Relaxed surfaces of InWO4 (Cmmm)

Miller indices refer to the conventional cell with roughly a = 6.8 Å, b = 6.9 Å, c = 3.3 Å. A slab's termination, or an adsorbate's site, needn't be the most stable one. Unless it was free, the lattice is the bulk crystal's, which may come from another functional.

A (021) slab with O added as an adsorbate (8 In, 33 O and 8 W atoms, net moment 2 μB), relaxed in r2SCAN+U with the first 13 atoms held:
49
Lattice="6.641 0 0 0 9.3607 0 0 0 24.0914" pbc="T T F"
In 0.007 9.249 5.742
O 1.533 1.439 6.948
O 5.094 1.447 6.946
O 1.676 6.267 6.897
O 4.948 6.258 6.899
O 6.635 4.111 7.301
O 3.316 8.816 7.306
W 3.316 1.236 7.464
W 6.635 5.876 7.452
O 3.305 3.224 7.717
O 6.63 8.057 7.724
In 3.315 6.89 8.218
In 6.637 2.262 8.329
O 3.315 1.27 9.297
O 6.633 6.018 9.279
W 3.315 3.458 9.608
W 6.634 8.18 9.569
O 1.412 3.263 9.681
O 5.215 3.261 9.678
O 1.879 7.967 9.657
O 4.748 7.97 9.658
O 3.313 5.369 9.827
O 6.635 0.734 9.885
In 6.635 4.435 10.753
In 3.314 9.038 10.834
O 6.632 8.236 11.736
O 3.317 3.59 11.779
O 1.892 0.903 11.924
O 4.736 0.911 11.922
O 1.405 5.511 11.904
O 5.225 5.507 11.905
W 6.634 0.668 12.06
W 3.314 5.526 12.15
O 3.319 7.384 12.158
O 6.637 2.859 12.265
In 6.635 6.597 13.222
In 3.315 1.959 13.33
O 6.633 0.813 13.796
O 3.314 5.375 13.909
W 6.636 3.057 14.083
O 1.572 7.486 14.157
O 5.058 7.484 14.16
O 6.632 4.791 14.384
O 3.315 0.242 14.56
O 1.674 2.655 14.629
O 4.956 2.655 14.631
W 3.314 7.825 14.571
O 3.315 7.241 16.237
In 3.378 4.915 16.363

A (021) slab (8 In, 32 O and 8 W atoms, net moment 2 μB), relaxed in r2SCAN+U with the first 13 atoms held:
48
Lattice="6.641 0 0 0 9.3607 0 0 0 24.0914" pbc="T T F"
In 0.007 9.249 5.742
O 1.533 1.439 6.948
O 5.094 1.447 6.946
O 1.676 6.267 6.897
O 4.948 6.258 6.899
O 6.635 4.111 7.301
O 3.316 8.816 7.306
W 3.316 1.236 7.464
W 6.635 5.876 7.452
O 3.305 3.224 7.717
O 6.63 8.057 7.724
In 3.315 6.89 8.218
In 6.637 2.262 8.329
O 3.315 1.281 9.295
O 6.633 5.954 9.291
O 1.423 3.263 9.636
O 5.203 3.265 9.63
W 3.313 3.528 9.555
O 3.31 5.316 9.573
O 1.887 7.889 9.643
O 4.738 7.89 9.645
W 6.634 8.129 9.593
O 6.631 0.674 9.876
In 6.635 4.342 10.839
In 3.313 8.944 10.829
O 3.314 3.621 11.497
O 6.633 8.13 11.759
O 1.897 0.723 11.944
O 4.728 0.728 11.943
O 1.401 5.392 12.02
O 5.229 5.384 12.025
W 6.632 0.601 12.125
O 6.638 2.649 12.202
O 3.32 7.236 12.153
W 3.314 5.42 12.288
In 6.637 6.512 13.389
In 3.313 1.227 13.664
O 6.63 0.675 13.866
O 3.312 5.245 14.016
W 6.635 3.002 14.096
O 1.605 7.464 14.339
O 5.025 7.456 14.342
O 1.815 2.62 14.422
O 4.814 2.628 14.417
O 0.001 4.724 14.615
W 3.316 7.947 14.693
In 3.317 3.827 15.94
O 3.316 8.548 16.282

A (021) slab with O2H added as an adsorbate (1 H, 8 In, 34 O and 8 W atoms, net moment 3 μB), relaxed in r2SCAN+U with the first 13 atoms held:
51
Lattice="6.641 0 0 0 9.3607 0 0 0 24.0914" pbc="T T F"
In 0.007 9.249 5.742
O 1.533 1.439 6.948
O 5.094 1.447 6.946
O 1.676 6.267 6.897
O 4.948 6.258 6.899
O 6.635 4.111 7.301
O 3.316 8.816 7.306
W 3.316 1.236 7.464
W 6.635 5.876 7.452
O 3.305 3.224 7.717
O 6.63 8.057 7.724
In 3.315 6.89 8.218
In 6.637 2.262 8.329
O 3.315 1.282 9.295
O 6.633 6.002 9.281
W 3.314 3.471 9.585
W 6.635 8.138 9.598
O 1.414 3.279 9.701
O 5.213 3.277 9.697
O 1.897 7.944 9.674
O 4.731 7.947 9.677
O 6.635 0.695 9.845
O 3.313 5.381 9.816
In 6.634 4.472 10.765
In 3.314 9.047 10.841
O 6.635 8.288 11.708
O 3.316 3.649 11.774
O 1.429 5.627 11.849
O 1.913 0.962 11.914
O 4.719 0.972 11.907
O 5.2 5.624 11.85
W 6.634 0.832 11.981
W 3.314 5.534 12.113
O 6.639 2.962 12.283
O 3.314 7.499 12.354
In 3.316 2.017 13.247
In 6.633 6.705 13.196
O 6.636 1.054 13.863
O 3.313 5.364 13.861
W 6.636 3.028 14.116
O 6.632 4.807 14.231
O 1.562 7.439 14.321
O 5.066 7.441 14.323
O 3.335 0.269 14.435
W 3.315 7.876 14.411
O 1.776 2.829 14.65
O 4.855 2.831 14.649
In 3.318 4.192 16.019
O 3.175 7.349 16.267
O 4.42 7.461 17.009
H 4.048 7.69 17.873

A (021) slab with O2H added as an adsorbate (1 H, 8 In, 34 O and 8 W atoms, net moment 3 μB), relaxed in r2SCAN+U with the first 13 atoms held:
51
Lattice="6.641 0 0 0 9.3607 0 0 0 24.0914" pbc="T T F"
In 0.007 9.249 5.742
O 1.533 1.439 6.948
O 5.094 1.447 6.946
O 1.676 6.267 6.897
O 4.948 6.258 6.899
O 6.635 4.111 7.301
O 3.316 8.816 7.306
W 3.316 1.236 7.464
W 6.635 5.876 7.452
O 3.305 3.224 7.717
O 6.63 8.057 7.724
In 3.315 6.89 8.218
In 6.637 2.262 8.329
O 3.315 1.282 9.296
O 6.633 6.002 9.282
W 3.314 3.47 9.585
W 6.636 8.138 9.598
O 1.413 3.279 9.701
O 5.213 3.276 9.698
O 1.897 7.943 9.676
O 4.732 7.948 9.677
O 6.636 0.696 9.847
O 3.313 5.381 9.816
In 6.633 4.471 10.765
In 3.315 9.047 10.841
O 6.633 8.288 11.709
O 3.316 3.648 11.775
O 1.428 5.628 11.848
O 1.915 0.959 11.919
O 4.721 0.971 11.912
O 5.198 5.622 11.852
W 6.636 0.831 11.984
W 3.311 5.535 12.114
O 0.002 2.962 12.286
O 3.318 7.5 12.355
In 3.318 2.017 13.249
In 6.629 6.705 13.194
O 6.639 1.054 13.865
O 3.307 5.363 13.861
W 0 3.029 14.119
O 6.637 4.807 14.233
O 5.062 7.438 14.325
O 1.56 7.452 14.307
W 3.314 7.882 14.412
O 3.34 0.274 14.454
O 1.78 2.829 14.654
O 4.861 2.831 14.654
In 3.331 4.191 16.028
O 3.146 7.344 16.267
O 4.373 7.532 17.019
H 4.063 8.19 17.657

A (021) slab with O2H added as an adsorbate (1 H, 8 In, 34 O and 8 W atoms, net moment 3 μB), relaxed in r2SCAN+U with the first 13 atoms held:
51
Lattice="6.641 0 0 0 9.3607 0 0 0 24.0914" pbc="T T F"
In 0.007 9.249 5.742
O 1.533 1.439 6.948
O 5.094 1.447 6.946
O 1.676 6.267 6.897
O 4.948 6.258 6.899
O 6.635 4.111 7.301
O 3.316 8.816 7.306
W 3.316 1.236 7.464
W 6.635 5.876 7.452
O 3.305 3.224 7.717
O 6.63 8.057 7.724
In 3.315 6.89 8.218
In 6.637 2.262 8.329
O 3.315 1.264 9.296
O 6.632 6.022 9.277
W 3.315 3.45 9.612
W 6.633 8.163 9.57
O 1.405 3.284 9.684
O 5.222 3.282 9.683
O 1.876 7.945 9.686
O 4.748 7.947 9.685
O 6.632 0.715 9.85
O 3.312 5.372 9.815
In 6.638 4.482 10.769
In 3.312 9.011 10.861
O 3.312 3.6 11.748
O 1.848 0.966 11.799
O 4.774 0.971 11.801
O 6.63 8.232 11.782
O 1.396 5.6 11.917
O 5.236 5.585 11.921
W 6.63 0.671 12.008
W 3.316 5.592 12.066
O 6.633 2.914 12.27
O 3.329 7.563 12.383
In 3.308 2.013 13.143
In 6.636 6.605 13.328
O 6.633 0.863 13.761
O 3.313 5.596 13.955
O 3.306 0.195 14.096
W 6.625 3.02 14.077
O 6.629 4.739 14.424
O 1.526 7.433 14.43
O 5.117 7.434 14.444
W 3.313 7.814 14.458
O 1.722 2.681 14.596
O 4.895 2.675 14.588
In 3.255 4.216 15.821
O 3.339 8.407 16.329
O 3.461 6.964 16.562
H 4.429 6.874 16.662

A (021) slab with O2H added as an adsorbate (1 H, 8 In, 34 O and 8 W atoms, net moment 3 μB), relaxed in r2SCAN+U with the first 13 atoms held:
51
Lattice="6.641 0 0 0 9.3607 0 0 0 24.0914" pbc="T T F"
In 0.007 9.249 5.742
O 1.533 1.439 6.948
O 5.094 1.447 6.946
O 1.676 6.267 6.897
O 4.948 6.258 6.899
O 6.635 4.111 7.301
O 3.316 8.816 7.306
W 3.316 1.236 7.464
W 6.635 5.876 7.452
O 3.305 3.224 7.717
O 6.63 8.057 7.724
In 3.315 6.89 8.218
In 6.637 2.262 8.329
O 3.315 1.268 9.297
O 6.634 6.021 9.277
W 3.317 3.437 9.612
W 6.632 8.17 9.572
O 1.407 3.276 9.686
O 5.22 3.275 9.685
O 1.88 7.953 9.683
O 4.744 7.954 9.683
O 3.311 5.359 9.809
O 6.632 0.723 9.857
In 0 4.469 10.767
In 3.311 9.048 10.845
O 3.312 3.587 11.765
O 6.634 8.25 11.765
O 1.864 0.957 11.857
O 4.754 0.962 11.853
O 1.4 5.609 11.899
O 5.233 5.593 11.892
W 6.628 0.69 12.035
W 3.315 5.56 12.039
O 6.63 2.902 12.268
O 3.334 7.573 12.357
In 3.308 2.017 13.252
In 6.621 6.62 13.278
O 6.622 0.844 13.776
O 3.326 5.616 13.92
W 6.624 3.053 14.087
O 3.304 0.207 14.292
W 3.288 7.79 14.347
O 0.001 4.783 14.388
O 1.496 7.483 14.386
O 5.136 7.508 14.384
O 1.678 2.661 14.624
O 4.927 2.678 14.625
In 3.196 4.58 16.029
H 5.226 7.164 16.087
O 3.353 7.259 16.228
O 4.614 6.915 16.826

A (021) slab with O2H added as an adsorbate (1 H, 8 In, 34 O and 8 W atoms, net moment 3 μB), relaxed in r2SCAN+U with the first 13 atoms held:
51
Lattice="6.641 0 0 0 9.3607 0 0 0 24.0914" pbc="T T F"
In 0.007 9.249 5.742
O 1.533 1.439 6.948
O 5.094 1.447 6.946
O 1.676 6.267 6.897
O 4.948 6.258 6.899
O 6.635 4.111 7.301
O 3.316 8.816 7.306
W 3.316 1.236 7.464
W 6.635 5.876 7.452
O 3.305 3.224 7.717
O 6.63 8.057 7.724
In 3.315 6.89 8.218
In 6.637 2.262 8.329
O 3.315 1.283 9.294
O 6.633 6.001 9.282
W 3.315 3.469 9.581
W 6.634 8.14 9.598
O 1.416 3.279 9.704
O 5.212 3.279 9.701
O 1.896 7.944 9.677
O 4.73 7.947 9.678
O 6.631 0.697 9.841
O 3.312 5.378 9.81
In 6.638 4.47 10.768
In 3.313 9.051 10.845
O 6.635 8.29 11.706
O 3.315 3.641 11.792
O 1.435 5.636 11.848
O 5.197 5.626 11.843
O 1.91 0.963 11.918
O 4.713 0.973 11.912
W 6.63 0.837 11.983
W 3.316 5.506 12.111
O 6.633 2.963 12.286
O 3.328 7.507 12.362
In 6.626 6.708 13.183
In 3.311 1.991 13.288
O 6.626 1.051 13.859
O 3.318 5.394 13.862
W 6.63 3.03 14.123
O 6.626 4.81 14.224
O 3.313 0.234 14.448
O 1.533 7.438 14.351
O 5.097 7.448 14.353
W 3.293 7.837 14.375
O 1.761 2.82 14.655
O 4.855 2.825 14.664
In 3.312 4.197 16.112
H 5.215 7.156 16.119
O 3.336 7.238 16.206
O 4.583 6.953 16.848

A (021) slab (8 In, 32 O and 8 W atoms, net moment 4 μB), relaxed in r2SCAN+U with the first 13 atoms held:
48
Lattice="6.641 0 0 0 9.3607 0 0 0 24.0914" pbc="T T F"
In 0.007 9.249 5.742
O 1.533 1.439 6.948
O 5.094 1.447 6.946
O 1.676 6.267 6.897
O 4.948 6.258 6.899
O 6.635 4.111 7.301
O 3.316 8.816 7.306
W 3.316 1.236 7.464
W 6.635 5.876 7.452
O 3.305 3.224 7.717
O 6.63 8.057 7.724
In 3.315 6.89 8.218
In 6.637 2.262 8.329
O 3.315 1.271 9.297
O 6.633 6.022 9.276
W 3.316 3.43 9.609
W 6.634 8.169 9.575
O 1.406 3.28 9.693
O 5.221 3.278 9.691
O 1.88 7.952 9.675
O 4.746 7.955 9.678
O 3.312 5.35 9.801
O 6.635 0.721 9.865
In 6.637 4.489 10.79
In 3.312 9.061 10.814
O 3.315 3.55 11.771
O 6.636 8.253 11.789
O 1.87 0.937 11.863
O 4.758 0.941 11.86
O 1.398 5.621 11.912
O 5.233 5.615 11.912
W 6.633 0.696 12.047
W 3.315 5.509 12.022
O 6.638 2.907 12.279
O 3.319 7.551 12.292
In 3.314 1.977 13.276
In 6.635 6.674 13.369
O 6.632 0.879 13.791
O 3.319 5.541 13.891
W 6.635 3.075 14.1
W 3.315 7.861 14.191
O 6.64 4.803 14.377
O 3.316 0.31 14.47
O 1.54 7.482 14.483
O 5.094 7.49 14.482
O 1.692 2.734 14.674
O 4.935 2.738 14.67
In 3.3 4.475 15.852
